Relaxed structures from a DFT study of the Si vacancy at the Si core of the basal 90° Shockley partial in SiC (P63mc)

They can include metastable forms and reference structures, such as a clean host or a free molecule. Learned potentials proposed many of the starting structures, and made any amorphous part.

The defect in the dipole's cell (C448Si447, charge +1, net moment 1 μB), relaxed in r2SCAN:
895
Lattice="19.5304 -20.1947 -1.4829 17.7455 20.1947 1.5496 0 0 12.3107" pbc="T T T"
C 7.011 -2.979 -0.084
Si 5.332 -2.254 -0.102
C 19.093 -17.969 -0.027
Si 20.895 -17.345 -0.031
C 15.681 -15.427 -0.002
C 20.979 -15.45 -0.008
Si 17.458 -14.801 -0.002
Si 22.773 -14.827 -0.004
C 17.497 -12.907 0.016
C 22.814 -12.919 0.02
Si 15.735 -12.276 0.019
Si 21.041 -12.284 0.02
Si 26.389 -12.317 0.042
C 10.43 -10.421 0.032
C 15.737 -10.396 0.035
C 21.055 -10.386 0.037
C 26.401 -10.396 0.046
Si 13.964 -9.78 0.038
Si 19.275 -9.757 0.039
Si 24.621 -9.749 0.043
C 8.65 -7.954 0.01
C 29.976 -7.83 0.045
Si 10.422 -7.358 0.041
C 31.812 -5.316 0.026
Si 6.936 -4.853 -0.031
Si 28.214 -4.635 0.029
C 33.723 -2.808 -0.001
C 28.225 -2.661 0.001
Si 31.955 -2.152 -0.013
C 13.944 -7.901 0.053
C 19.257 -7.859 0.056
C 24.62 -7.826 0.053
Si 15.699 -7.258 0.059
Si 21.028 -7.225 0.057
Si 26.405 -7.192 0.054
C 10.415 -5.509 0.063
C 15.65 -5.374 0.081
C 20.98 -5.331 0.073
C 26.398 -5.257 0.06
Si 12.142 -4.819 0.083
Si 17.397 -4.725 0.082
Si 22.745 -4.682 0.075
C 12.087 -2.934 0.129
C 17.285 -2.832 0.102
C 22.637 -2.787 0.098
Si 26.372 -2.293 0.05
Si 15.486 -2.218 0.117
Si 20.799 -2.179 0.099
C 15.262 -0.333 0.145
C 20.591 -0.297 0.119
Si 18.777 0.328 0.118
Si 10.322 -2.408 0.155
Si 13.431 0.278 0.193
C 9.899 -0.575 0.451
C 8.31 -0.559 1.1
C 4.435 -2.875 1.449
Si 7.891 -2.392 1.442
C 2.925 -0.317 1.415
C 29.517 -0.194 1.39
Si 4.756 0.293 1.367
C 4.934 2.184 1.431
Si 6.776 2.767 1.437
Si 18.238 -17.331 1.515
C 23.654 -15.47 1.531
C 18.324 -15.44 1.533
Si 14.836 -14.77 1.542
Si 20.107 -14.81 1.535
Si 7.769 -7.351 1.542
C 7.781 -5.496 1.523
C 30.995 -2.76 1.539
Si 2.71 -2.213 1.453
Si 34.662 -2.184 1.532
Si 29.217 -2.063 1.537
C 34.859 -0.29 1.501
Si 36.671 0.334 1.508
Si 31.36 0.391 1.468
C 31.567 2.272 1.523
Si 33.348 2.881 1.527
C 6.818 4.676 1.492
C 12.209 9.777 1.548
Si 10.433 10.432 1.539
C 15.8 12.311 1.53
C 21.102 12.283 1.537
Si 17.586 12.933 1.529
Si 22.874 12.887 1.539
Si 12.245 12.971 1.525
C 17.643 14.826 1.508
C 22.909 14.763 1.514
Si 14.099 15.486 1.504
Si 19.435 15.453 1.503
C 19.55 17.351 1.472
Si 17.806 17.997 1.475
C 14.859 -12.89 1.558
C 20.151 -12.91 1.555
C 25.488 -12.944 1.574
Si 13.092 -12.272 1.561
Si 18.383 -12.28 1.558
Si 23.712 -12.294 1.564
C 13.089 -10.407 1.573
C 18.391 -10.39 1.575
C 23.728 -10.385 1.578
Si 11.314 -9.808 1.573
Si 16.615 -9.763 1.578
Si 27.294 -9.752 1.589
Si 21.946 -9.749 1.579
C 11.304 -7.947 1.581
C 16.593 -7.873 1.595
C 21.939 -7.838 1.593
C 27.3 -7.819 1.592
Si 13.056 -7.298 1.594
Si 18.357 -7.239 1.598
Si 23.718 -7.2 1.595
Si 29.088 -7.186 1.587
C 13.023 -5.425 1.618
C 18.304 -5.351 1.615
C 23.689 -5.283 1.605
C 29.104 -5.251 1.578
Si 9.544 -4.918 1.603
Si 14.756 -4.752 1.624
Si 20.061 -4.708 1.616
Si 30.932 -4.664 1.565
Si 25.471 -4.636 1.605
C 19.946 -2.815 1.634
C 25.421 -2.654 1.604
Si 18.133 -2.199 1.641
Si 23.526 -2.123 1.613
C 23.348 -0.248 1.628
Si 21.471 0.356 1.635
C 10.511 2.084 1.646
C 15.943 2.203 1.644
C 21.259 2.237 1.635
Si 12.305 2.768 1.644
Si 17.704 2.84 1.633
Si 22.983 2.901 1.649
Si 28.174 3.006 1.573
C 12.238 4.672 1.601
C 17.617 4.728 1.608
C 22.922 4.773 1.62
C 28.171 4.85 1.569
Si 8.626 5.285 1.558
Si 14.022 5.331 1.6
Si 19.38 5.369 1.607
Si 24.671 5.419 1.619
Si 29.945 5.443 1.561
C 8.636 7.219 1.552
C 13.993 7.239 1.577
C 19.341 7.26 1.586
C 24.648 7.29 1.591
C 29.951 7.311 1.571
Si 12.206 7.862 1.567
Si 17.56 7.881 1.579
Si 22.873 7.893 1.588
Si 28.18 7.917 1.575
C 17.552 9.773 1.558
C 22.86 9.764 1.569
Si 15.778 10.408 1.55
Si 21.091 10.397 1.559
Si 26.399 10.378 1.574
C 9.559 -3.088 1.666
C 14.656 -2.859 1.654
Si 12.87 -2.26 1.677
C 17.933 -0.314 1.656
Si 16.113 0.31 1.674
C 12.581 -0.378 1.759
C 26.506 2.162 1.781
Si 10.707 0.185 1.89
C 26.903 0.76 2.399
Si 7.491 0.206 2.748
C 5.617 -0.36 2.877
Si 28.759 0.615 2.88
Si 20.896 -17.344 3.047
Si 6.936 -4.853 3.047
C 7.011 -2.979 2.994
Si 5.332 -2.254 2.976
C 32.212 -0.261 3.001
Si 2.066 0.322 2.963
Si 34.019 0.351 3.037
C 7.684 2.105 2.967
C 2.234 2.214 2.986
Si 4.051 2.826 2.978
Si 5.928 5.332 3.033
C 14.974 14.843 3.047
C 20.289 14.808 3.047
Si 22.071 15.423 3.043
Si 16.778 15.467 3.043
C 16.888 17.365 3.019
C 19.095 -17.968 3.051
C 15.689 -15.422 3.076
C 20.98 -15.449 3.07
Si 17.462 -14.799 3.077
Si 22.774 -14.826 3.074
C 17.5 -12.905 3.095
C 22.814 -12.918 3.098
Si 15.738 -12.272 3.099
Si 21.042 -12.283 3.097
Si 26.389 -12.316 3.12
C 10.43 -10.416 3.11
C 15.738 -10.394 3.114
C 21.056 -10.384 3.114
C 26.4 -10.394 3.124
Si 13.964 -9.778 3.116
Si 19.275 -9.755 3.117
Si 24.621 -9.745 3.12
C 8.649 -7.954 3.088
C 13.944 -7.9 3.131
C 19.259 -7.857 3.133
C 24.621 -7.821 3.13
C 29.977 -7.829 3.126
Si 10.422 -7.358 3.119
Si 15.7 -7.257 3.137
Si 21.03 -7.222 3.135
Si 26.402 -7.175 3.13
C 10.415 -5.509 3.141
C 20.985 -5.327 3.148
C 31.814 -5.316 3.106
C 26.393 -5.237 3.135
Si 22.752 -4.673 3.149
Si 28.191 -4.579 3.111
C 33.73 -2.81 3.077
C 28.191 -2.609 3.08
Si 31.966 -2.148 3.068
C 34.195 2.24 3.062
C 29.036 2.427 3.088
Si 9.545 2.691 3.137
Si 30.78 2.961 3.077
C 9.528 4.626 3.116
C 14.938 4.71 3.145
C 20.279 4.74 3.15
C 30.817 4.827 3.094
Si 11.321 5.295 3.13
Si 16.711 5.355 3.142
Si 27.304 5.466 3.116
C 11.311 7.219 3.108
C 16.673 7.253 3.12
C 21.997 7.271 3.13
C 27.297 7.323 3.114
Si 9.531 7.862 3.091
Si 14.886 7.873 3.113
Si 20.221 7.887 3.122
Si 25.523 7.911 3.125
C 9.539 9.787 3.079
C 14.884 9.773 3.092
C 20.209 9.769 3.101
C 25.513 9.77 3.114
Si 13.107 10.415 3.085
Si 18.44 10.406 3.093
Si 23.74 10.386 3.105
C 13.128 12.329 3.068
C 18.458 12.301 3.071
C 23.741 12.258 3.083
Si 14.922 12.945 3.065
Si 20.236 12.919 3.071
C 15.65 -5.374 3.158
Si 12.142 -4.819 3.161
Si 17.398 -4.725 3.159
C 12.086 -2.934 3.207
C 17.285 -2.833 3.178
C 22.659 -2.774 3.153
Si 10.322 -2.408 3.233
Si 15.486 -2.218 3.193
Si 20.817 -2.179 3.165
Si 26.306 -1.999 3.166
C 15.262 -0.333 3.22
C 20.628 -0.296 3.174
Si 18.794 0.328 3.182
Si 24.143 0.411 3.203
C 13.248 2.17 3.195
C 18.614 2.218 3.173
C 23.878 2.279 3.183
Si 15.022 2.818 3.178
Si 20.362 2.856 3.172
Si 25.586 2.954 3.222
C 25.558 4.815 3.153
Si 22.031 5.39 3.153
C 26.014 -0.088 3.281
Si 13.431 0.278 3.27
C 9.898 -0.575 3.529
C 8.309 -0.559 4.178
C 29.583 -0.177 4.412
Si 4.755 0.293 4.445
C 4.434 -2.875 4.527
Si 7.891 -2.392 4.52
Si 2.71 -2.213 4.531
C 2.923 -0.317 4.494
Si 31.39 0.395 4.527
C 4.934 2.184 4.508
Si 6.776 2.767 4.515
C 19.55 17.351 4.55
C 17.995 19.893 4.528
Si 18.24 -17.331 4.595
C 23.654 -15.47 4.609
C 18.325 -15.439 4.612
Si 14.834 -14.772 4.619
Si 20.108 -14.81 4.613
C 14.858 -12.891 4.635
C 20.151 -12.91 4.633
Si 13.093 -12.269 4.64
Si 18.383 -12.28 4.636
Si 23.712 -12.294 4.642
Si 7.768 -7.351 4.621
C 7.781 -5.496 4.601
C 29.096 -5.236 4.65
Si 30.927 -4.658 4.642
C 30.995 -2.754 4.615
Si 34.666 -2.183 4.611
Si 29.213 -2.041 4.59
C 34.865 -0.29 4.58
Si 36.673 0.335 4.587
C 31.588 2.28 4.603
Si 33.36 2.885 4.608
Si 28.174 3.04 4.642
C 6.818 4.677 4.57
C 28.182 4.88 4.647
Si 8.626 5.285 4.636
Si 29.952 5.459 4.637
C 8.636 7.219 4.629
C 29.956 7.324 4.65
Si 12.206 7.862 4.645
C 12.209 9.777 4.626
C 17.552 9.772 4.635
C 22.859 9.766 4.646
Si 10.433 10.433 4.618
Si 15.778 10.408 4.628
Si 21.091 10.398 4.637
C 15.801 12.311 4.608
C 21.101 12.284 4.614
Si 17.586 12.933 4.606
Si 22.873 12.888 4.616
Si 12.246 12.972 4.605
C 17.643 14.826 4.585
C 22.909 14.764 4.591
Si 14.101 15.486 4.584
Si 19.435 15.453 4.581
Si 17.806 17.997 4.552
C 25.487 -12.944 4.651
C 13.089 -10.405 4.653
C 18.391 -10.39 4.653
C 23.727 -10.385 4.655
Si 11.314 -9.807 4.652
Si 16.615 -9.762 4.657
Si 21.945 -9.749 4.656
Si 27.293 -9.747 4.664
C 11.304 -7.946 4.659
C 16.593 -7.872 4.673
C 21.936 -7.841 4.67
C 27.298 -7.812 4.666
Si 13.056 -7.298 4.673
Si 18.357 -7.239 4.675
Si 23.714 -7.198 4.672
Si 29.084 -7.173 4.662
C 13.023 -5.425 4.696
C 18.305 -5.35 4.692
C 23.681 -5.29 4.681
Si 9.544 -4.918 4.681
Si 14.756 -4.752 4.702
Si 20.063 -4.707 4.691
Si 25.459 -4.615 4.678
C 9.559 -3.088 4.744
C 14.657 -2.859 4.731
C 19.953 -2.813 4.703
C 25.385 -2.693 4.685
Si 18.137 -2.198 4.713
Si 23.515 -2.136 4.703
C 17.94 -0.314 4.723
C 23.287 -0.261 4.728
Si 16.117 0.31 4.746
Si 21.458 0.348 4.719
C 10.511 2.084 4.724
C 15.944 2.203 4.72
C 21.259 2.234 4.712
Si 12.305 2.768 4.721
Si 17.705 2.839 4.708
Si 22.992 2.884 4.721
C 12.238 4.672 4.678
C 17.618 4.727 4.685
C 22.925 4.764 4.694
Si 14.022 5.331 4.677
Si 19.381 5.368 4.684
Si 24.668 5.427 4.691
C 13.993 7.239 4.654
C 19.342 7.26 4.663
C 24.647 7.296 4.667
Si 17.56 7.881 4.656
Si 22.872 7.896 4.665
Si 28.181 7.922 4.655
Si 26.398 10.379 4.652
Si 12.871 -2.261 4.755
C 12.581 -0.378 4.836
C 26.437 2.408 4.772
Si 10.707 0.185 4.967
Si 26.642 0.577 5.022
Si 7.491 0.206 5.825
Si 28.829 0.562 5.938
C 5.616 -0.36 5.955
Si 2.065 0.322 6.043
C 7.684 2.105 6.045
C 19.094 -17.969 6.132
Si 20.895 -17.345 6.126
C 20.979 -15.45 6.148
Si 6.936 -4.853 6.125
C 7.011 -2.979 6.072
Si 5.332 -2.254 6.054
Si 31.965 -2.148 6.142
C 32.216 -0.26 6.078
Si 34.021 0.352 6.115
C 2.234 2.214 6.064
C 34.2 2.24 6.143
Si 4.051 2.826 6.056
Si 30.77 2.951 6.148
Si 5.928 5.332 6.11
C 13.128 12.328 6.145
C 18.459 12.301 6.149
Si 14.922 12.945 6.143
Si 20.236 12.92 6.149
C 14.975 14.842 6.125
C 20.289 14.809 6.125
Si 22.071 15.423 6.121
Si 16.779 15.467 6.121
C 16.89 17.365 6.097
C 15.685 -15.424 6.154
Si 17.46 -14.8 6.155
Si 22.773 -14.826 6.152
C 17.499 -12.906 6.172
C 22.814 -12.919 6.175
Si 15.736 -12.275 6.177
Si 21.041 -12.284 6.175
Si 26.389 -12.315 6.197
C 10.429 -10.419 6.19
C 15.738 -10.395 6.193
C 21.054 -10.387 6.191
C 26.4 -10.394 6.2
Si 13.964 -9.779 6.195
Si 19.274 -9.757 6.195
Si 24.621 -9.745 6.197
C 8.649 -7.955 6.167
C 13.945 -7.9 6.21
C 19.256 -7.859 6.211
C 24.619 -7.824 6.207
C 29.975 -7.826 6.201
Si 10.422 -7.358 6.198
Si 15.7 -7.257 6.215
Si 21.027 -7.225 6.212
Si 26.4 -7.173 6.206
C 10.415 -5.509 6.219
C 15.651 -5.373 6.236
C 20.978 -5.332 6.226
C 31.813 -5.317 6.181
C 26.386 -5.244 6.211
Si 12.142 -4.82 6.239
Si 17.399 -4.725 6.235
Si 22.746 -4.683 6.225
Si 28.183 -4.574 6.184
C 22.64 -2.788 6.238
C 33.73 -2.81 6.154
C 28.172 -2.598 6.155
Si 20.807 -2.18 6.244
C 18.61 2.217 6.249
C 29.014 2.405 6.155
Si 9.545 2.691 6.215
Si 20.359 2.855 6.246
C 9.528 4.626 6.193
C 14.938 4.71 6.222
C 20.279 4.74 6.226
C 25.545 4.838 6.24
C 30.814 4.821 6.169
Si 11.321 5.295 6.208
Si 16.711 5.354 6.219
Si 22.033 5.386 6.228
Si 27.3 5.472 6.194
C 11.311 7.22 6.185
C 16.673 7.253 6.197
C 21.999 7.269 6.207
C 27.296 7.328 6.194
Si 9.531 7.863 6.169
Si 14.886 7.872 6.19
Si 20.222 7.886 6.199
Si 25.521 7.91 6.205
C 9.537 9.789 6.156
C 14.884 9.773 6.17
C 20.209 9.769 6.179
C 25.511 9.77 6.193
Si 13.107 10.415 6.162
Si 18.44 10.405 6.171
Si 23.739 10.387 6.183
C 23.741 12.259 6.161
C 12.087 -2.934 6.284
C 17.288 -2.832 6.253
Si 10.322 -2.408 6.311
Si 15.488 -2.218 6.269
Si 26.235 -2.065 6.265
C 15.264 -0.333 6.295
C 20.599 -0.298 6.252
Si 13.432 0.279 6.346
Si 18.783 0.327 6.259
Si 24.054 0.378 6.319
C 13.249 2.17 6.272
C 23.867 2.265 6.267
Si 15.022 2.818 6.254
Si 25.566 2.984 6.289
C 25.835 -0.222 6.473
C 9.899 -0.575 6.606
C 8.31 -0.559 7.255
C 29.609 -0.197 7.503
Si 4.755 0.293 7.523
C 4.434 -2.875 7.605
Si 7.891 -2.392 7.597
Si 2.71 -2.213 7.609
C 2.924 -0.317 7.572
Si 31.395 0.388 7.609
C 4.934 2.184 7.586
Si 6.776 2.767 7.593
C 6.818 4.676 7.648
C 19.55 17.351 7.628
Si 17.806 17.997 7.631
C 17.993 19.893 7.609
Si 18.235 -17.333 7.673
C 23.654 -15.47 7.687
C 18.322 -15.441 7.691
Si 14.827 -14.779 7.696
Si 20.106 -14.811 7.691
C 14.854 -12.897 7.713
C 20.15 -12.911 7.711
C 25.488 -12.944 7.728
Si 13.089 -12.276 7.718
Si 18.382 -12.282 7.714
Si 23.712 -12.295 7.719
C 13.088 -10.41 7.731
C 18.39 -10.392 7.731
C 23.727 -10.386 7.732
Si 11.314 -9.809 7.73
Si 16.615 -9.764 7.735
Si 21.943 -9.753 7.734
Si 27.293 -9.749 7.741
C 11.305 -7.948 7.737
C 21.932 -7.847 7.748
C 27.297 -7.816 7.743
Si 7.769 -7.352 7.698
Si 23.708 -7.208 7.748
Si 29.083 -7.175 7.736
C 7.781 -5.496 7.679
C 29.094 -5.239 7.724
Si 30.927 -4.663 7.716
C 30.995 -2.762 7.69
Si 34.662 -2.184 7.688
Si 29.21 -2.054 7.658
C 34.854 -0.289 7.665
Si 36.668 0.335 7.668
C 31.58 2.274 7.678
Si 33.354 2.883 7.684
Si 28.161 3.022 7.709
C 28.176 4.866 7.72
Si 8.626 5.285 7.714
Si 29.946 5.451 7.712
C 8.636 7.219 7.707
C 13.993 7.239 7.732
C 19.342 7.26 7.74
C 29.954 7.318 7.726
Si 12.205 7.862 7.722
Si 17.56 7.881 7.734
Si 22.871 7.896 7.744
Si 28.18 7.919 7.734
C 12.208 9.777 7.703
C 17.552 9.772 7.713
C 22.859 9.766 7.724
Si 10.432 10.435 7.694
Si 15.778 10.408 7.706
Si 21.091 10.398 7.715
Si 26.398 10.376 7.731
C 15.801 12.311 7.686
C 21.101 12.284 7.692
Si 17.586 12.933 7.684
Si 22.873 12.887 7.695
Si 12.245 12.973 7.681
C 17.643 14.826 7.664
C 22.909 14.764 7.669
Si 14.1 15.486 7.66
Si 19.435 15.453 7.659
C 16.593 -7.874 7.751
Si 13.056 -7.298 7.751
Si 18.356 -7.24 7.753
C 13.024 -5.425 7.774
C 18.303 -5.351 7.77
C 23.669 -5.307 7.762
Si 9.544 -4.918 7.759
Si 14.757 -4.751 7.779
Si 20.06 -4.709 7.769
Si 25.446 -4.648 7.76
C 9.559 -3.088 7.821
C 14.658 -2.858 7.808
C 19.948 -2.815 7.784
C 25.352 -2.752 7.789
Si 12.872 -2.26 7.832
Si 18.133 -2.198 7.793
Si 23.489 -2.152 7.788
C 17.929 -0.313 7.802
C 23.203 -0.279 7.826
Si 16.112 0.31 7.824
Si 21.41 0.344 7.806
C 10.511 2.084 7.801
C 15.942 2.203 7.797
C 21.246 2.233 7.791
C 26.423 2.388 7.825
Si 12.306 2.768 7.798
Si 17.703 2.839 7.785
Si 22.981 2.882 7.796
C 12.238 4.672 7.756
C 17.617 4.728 7.762
C 22.921 4.762 7.773
Si 14.022 5.331 7.755
Si 19.381 5.368 7.761
Si 24.663 5.428 7.777
C 24.645 7.296 7.752
C 12.583 -0.378 7.913
Si 10.708 0.185 8.045
Si 26.607 0.546 8.065
Si 7.491 0.206 8.902
C 5.617 -0.36 9.033
Si 28.788 0.543 8.99
C 7.011 -2.979 9.149
Si 5.332 -2.254 9.131
Si 2.065 0.322 9.12
C 7.684 2.105 9.122
C 2.234 2.214 9.142
Si 4.051 2.826 9.134
C 19.092 -17.97 9.208
Si 20.894 -17.345 9.203
C 20.979 -15.45 9.226
C 15.678 -15.429 9.231
Si 17.456 -14.803 9.232
Si 22.773 -14.827 9.229
C 8.65 -7.955 9.244
Si 6.936 -4.853 9.202
C 33.726 -2.809 9.232
C 28.164 -2.612 9.229
Si 31.959 -2.152 9.218
C 32.187 -0.262 9.177
Si 34.006 0.351 9.203
C 34.19 2.238 9.222
C 28.996 2.381 9.224
Si 30.754 2.94 9.22
C 30.805 4.81 9.245
Si 5.928 5.332 9.188
Si 9.531 7.863 9.246
C 9.538 9.788 9.233
C 14.884 9.773 9.247
Si 13.107 10.415 9.239
Si 18.44 10.405 9.249
C 13.128 12.328 9.222
C 18.459 12.301 9.227
C 23.741 12.257 9.239
Si 14.922 12.945 9.221
Si 20.236 12.919 9.227
C 14.975 14.842 9.202
C 20.289 14.808 9.203
Si 22.071 15.422 9.199
Si 16.778 15.467 9.198
C 16.888 17.366 9.175
C 17.496 -12.909 9.25
C 22.814 -12.92 9.253
Si 15.733 -12.278 9.254
Si 21.041 -12.285 9.253
Si 26.389 -12.317 9.274
C 10.43 -10.423 9.267
C 15.737 -10.398 9.27
C 21.054 -10.388 9.27
C 26.4 -10.396 9.277
Si 13.964 -9.781 9.272
Si 19.274 -9.758 9.273
Si 24.62 -9.749 9.275
C 13.945 -7.902 9.287
C 19.255 -7.86 9.289
C 24.618 -7.829 9.285
C 29.976 -7.83 9.275
Si 10.422 -7.358 9.275
Si 15.7 -7.258 9.293
Si 21.025 -7.228 9.289
Si 26.401 -7.186 9.285
C 10.415 -5.509 9.296
C 15.65 -5.373 9.314
C 20.975 -5.334 9.306
C 26.387 -5.259 9.292
C 31.813 -5.319 9.258
Si 12.142 -4.819 9.316
Si 17.398 -4.725 9.314
Si 22.742 -4.689 9.304
Si 28.183 -4.586 9.256
C 17.287 -2.831 9.333
C 22.633 -2.794 9.33
Si 15.487 -2.217 9.348
Si 20.795 -2.18 9.329
Si 26.228 -2.08 9.318
C 20.567 -0.299 9.34
Si 18.766 0.327 9.342
C 13.248 2.17 9.35
C 18.605 2.218 9.329
C 23.854 2.256 9.342
Si 9.545 2.691 9.292
Si 15.022 2.818 9.333
Si 20.353 2.857 9.325
C 9.528 4.626 9.271
C 14.938 4.71 9.3
C 20.277 4.741 9.305
C 25.547 4.809 9.324
Si 11.321 5.295 9.285
Si 16.711 5.354 9.297
Si 22.03 5.39 9.304
Si 27.299 5.452 9.272
C 11.311 7.22 9.263
C 16.673 7.253 9.275
C 21.998 7.27 9.284
C 27.296 7.313 9.272
Si 14.886 7.872 9.268
Si 20.221 7.886 9.277
Si 25.522 7.903 9.288
C 20.209 9.769 9.257
C 25.512 9.764 9.273
Si 23.74 10.383 9.261
C 12.087 -2.934 9.361
Si 10.322 -2.408 9.388
C 15.264 -0.332 9.375
Si 13.432 0.279 9.425
Si 24.008 0.365 9.374
Si 25.56 2.945 9.363
C 25.788 -0.248 9.533
C 9.899 -0.574 9.684
C 8.31 -0.559 10.333
C 2.925 -0.317 10.649
C 29.486 -0.19 10.615
Si 4.756 0.293 10.6
Si 18.234 -17.334 10.749
C 4.434 -2.875 10.682
Si 7.891 -2.392 10.675
Si 2.71 -2.213 10.687
Si 29.206 -2.068 10.725
C 34.854 -0.291 10.742
Si 36.668 0.334 10.745
Si 31.342 0.391 10.702
C 4.934 2.184 10.664
Si 6.776 2.767 10.67
C 6.819 4.676 10.725
C 17.643 14.826 10.741
C 22.909 14.763 10.747
Si 14.099 15.485 10.737
Si 19.435 15.453 10.736
C 19.549 17.351 10.706
Si 17.805 17.997 10.709
C 17.993 19.893 10.687
C 23.654 -15.47 10.764
C 18.321 -15.442 10.767
Si 14.821 -14.786 10.774
Si 20.106 -14.812 10.768
C 14.851 -12.901 10.79
C 20.15 -12.911 10.788
C 25.488 -12.945 10.806
Si 13.087 -12.278 10.794
Si 18.382 -12.282 10.791
Si 23.712 -12.295 10.797
C 13.088 -10.411 10.807
C 18.39 -10.392 10.808
C 23.727 -10.387 10.811
Si 11.314 -9.81 10.806
Si 16.615 -9.764 10.811
Si 21.944 -9.753 10.811
Si 27.294 -9.754 10.82
C 11.305 -7.948 10.814
C 16.593 -7.873 10.828
C 21.933 -7.845 10.826
C 27.299 -7.822 10.822
Si 7.769 -7.352 10.775
Si 13.056 -7.298 10.828
Si 18.356 -7.24 10.831
Si 23.71 -7.211 10.826
Si 29.087 -7.187 10.811
C 7.781 -5.496 10.756
C 18.302 -5.351 10.849
C 23.674 -5.302 10.841
C 29.101 -5.252 10.795
Si 9.544 -4.918 10.836
Si 20.06 -4.709 10.849
Si 25.454 -4.672 10.835
Si 30.93 -4.665 10.791
C 30.989 -2.759 10.764
Si 34.661 -2.184 10.766
C 31.559 2.269 10.757
Si 33.343 2.879 10.762
Si 28.148 2.974 10.787
C 12.238 4.672 10.834
C 17.617 4.728 10.841
C 22.919 4.77 10.849
C 28.166 4.831 10.8
Si 8.626 5.285 10.791
Si 14.022 5.331 10.833
Si 19.38 5.369 10.839
Si 29.937 5.434 10.789
C 8.636 7.219 10.784
C 13.994 7.239 10.81
C 19.341 7.26 10.819
C 24.65 7.277 10.835
C 29.949 7.306 10.804
Si 12.206 7.862 10.8
Si 17.56 7.881 10.812
Si 22.874 7.888 10.823
Si 28.178 7.913 10.811
C 12.209 9.776 10.781
C 17.552 9.772 10.791
C 22.861 9.761 10.802
Si 10.433 10.432 10.77
Si 15.778 10.408 10.783
Si 21.092 10.396 10.793
Si 26.399 10.376 10.808
C 15.801 12.311 10.763
C 21.102 12.282 10.77
Si 17.586 12.933 10.762
Si 22.874 12.886 10.772
Si 12.245 12.971 10.758
C 13.023 -5.425 10.851
Si 14.756 -4.751 10.857
C 9.559 -3.088 10.899
C 14.657 -2.858 10.886
C 19.945 -2.815 10.869
C 25.372 -2.737 10.87
Si 12.871 -2.26 10.91
Si 18.131 -2.197 10.875
Si 23.477 -2.141 10.873
C 17.929 -0.313 10.89
C 23.178 -0.274 10.894
Si 16.111 0.311 10.907
Si 21.397 0.346 10.882
C 10.511 2.085 10.879
C 15.941 2.203 10.877
C 21.246 2.235 10.868
C 26.418 2.311 10.919
Si 12.306 2.768 10.876
Si 17.702 2.84 10.866
Si 22.976 2.9 10.868
Si 24.674 5.4 10.866
C 12.582 -0.378 10.991
Si 10.707 0.185 11.123
Si 26.315 0.42 11.262
Si 7.491 0.206 11.98
C 5.617 -0.36 12.11
C 32.179 -0.262 12.246
Si 2.066 0.322 12.197
Si 28.706 0.504 12.159
C 7.684 2.105 12.2
C 2.234 2.214 12.219
Si 4.051 2.826 12.211
Si 34.004 0.35 12.275
C 34.188 2.237 12.296
C 28.965 2.346 12.314
Si 30.739 2.922 12.303
C 9.528 4.626 12.349
C 30.793 4.796 12.325
Si 5.928 5.331 12.265
C 11.312 7.219 12.341
C 27.296 7.309 12.348
Si 9.532 7.862 12.324
Si 14.886 7.872 12.346
C 9.539 9.787 12.311
C 14.884 9.773 12.325
C 20.209 9.769 12.334
C 25.514 9.766 12.348
Si 13.107 10.414 12.317
Si 18.44 10.405 12.326
Si 23.741 10.383 12.338
C 13.128 12.328 12.3
C 18.459 12.301 12.304
C 23.742 12.257 12.316
Si 14.922 12.945 12.298
Si 20.236 12.919 12.304
C 14.974 14.843 12.28
C 20.289 14.808 12.28
Si 22.071 15.422 12.276
Si 16.778 15.467 12.276
C 16.887 17.366 12.253
Si 24.068 0.463 12.355
C 13.248 2.17 12.428
C 18.61 2.218 12.408
C 23.846 2.313 12.419
Si 9.545 2.691 12.37
Si 15.021 2.818 12.411
Si 20.358 2.858 12.404
C 14.938 4.71 12.378
C 20.278 4.741 12.384
C 25.569 4.766 12.423
Si 11.321 5.295 12.363
Si 16.711 5.355 12.375
Si 22.03 5.389 12.386
Si 27.303 5.446 12.35
C 16.673 7.253 12.353
C 21.997 7.269 12.363
Si 20.22 7.886 12.355
Si 25.524 7.906 12.361
Si 25.598 2.877 12.485
C 17.995 19.892 13.762
